Relaxed point defects in Zr2ZnGa5 (I4/mmm)

Each is one defect in a periodic cell, named by the atoms that it adds and removes. Nearby atoms may have rearranged, and its site needn't be the most stable one. Unless it was free, the lattice is the bulk crystal's, which may come from another functional.

One interstitial H atom (Ga40HZn8Zr16), relaxed in r2SCAN with the lattice free:
65
Lattice="2.0003 -2.0003 -16.6835 -10.0464 2.0046 16.6776 -2.0046 10.0464 16.6776" pbc="T T T"
Ga 0.012 -0.014 -10.546
Zr 0.006 -0.007 -6.074
Ga -2.005 0.004 -4.035
Ga -0.005 2.004 -4.035
Zr -4.015 -0.009 -2.037
Zr 0.009 -0.01 -2.034
Zn -2.003 2.002 -2.035
Zr 0.007 4.013 -2.037
Ga -4.015 2.002 -0.026
Ga -2.004 4.013 -0.026
Zn -6.026 2.002 1.994
Zn -2 1.999 2.003
Zr -4.011 4.01 1.981
Zn -2.004 6.024 1.994
Ga -8.027 2.001 3.986
Ga -4.009 1.996 3.985
Ga -6.022 4.004 3.978
Ga -1.997 4.008 3.985
Ga -4.005 6.021 3.978
Ga -2.002 8.025 3.986
Zr -8.033 4.027 6.02
Zr -4.003 4.002 6.019
Zr -4.029 8.032 6.02
Ga -6.01 6.009 6.077
Ga -6.025 2.006 6.155
Ga -2.007 6.024 6.155
Ga -4.003 2.048 8.311
Ga -8.062 2.104 8.346
Ga -6.01 4.049 8.304
Ga -2.049 4.002 8.311
Ga -4.05 6.008 8.304
Ga -2.106 8.061 8.346
Ga -8.101 5.867 8.363
Ga -5.868 8.1 8.363
Ga -4.01 4.009 10.515
Zr -6.018 2 10.597
Ga -8.032 4.004 10.589
Zr -6.018 6.017 10.605
Zr -2.001 6.017 10.597
Ga -4.006 8.03 10.589
Ga -8.027 1.99 12.646
Ga -6.015 4.005 12.647
Ga -8.03 6.027 12.642
Ga -4.007 6.014 12.647
Ga -6.028 8.028 12.642
Ga -1.991 8.026 12.646
Zn -8.027 4.005 14.631
Zr -6.016 6.015 14.648
Zn -8.028 8.027 14.64
Zn -4.006 8.026 14.631
Ga -10.039 8.027 16.65
Ga -8.028 10.038 16.65
Ga -10.037 4.004 16.654
Ga -8.026 6.014 16.654
Ga -6.015 8.025 16.654
Ga -4.006 10.036 16.654
Zr -10.038 6.016 18.657
Zn -8.026 8.025 18.678
Zr -10.039 10.038 18.651
Zr -6.018 10.037 18.657
Ga -10.038 8.027 20.655
Ga -8.029 10.037 20.655
Zr -10.025 10.024 22.714
H -9.646 9.645 24.597
Ga -10.031 10.03 27.195
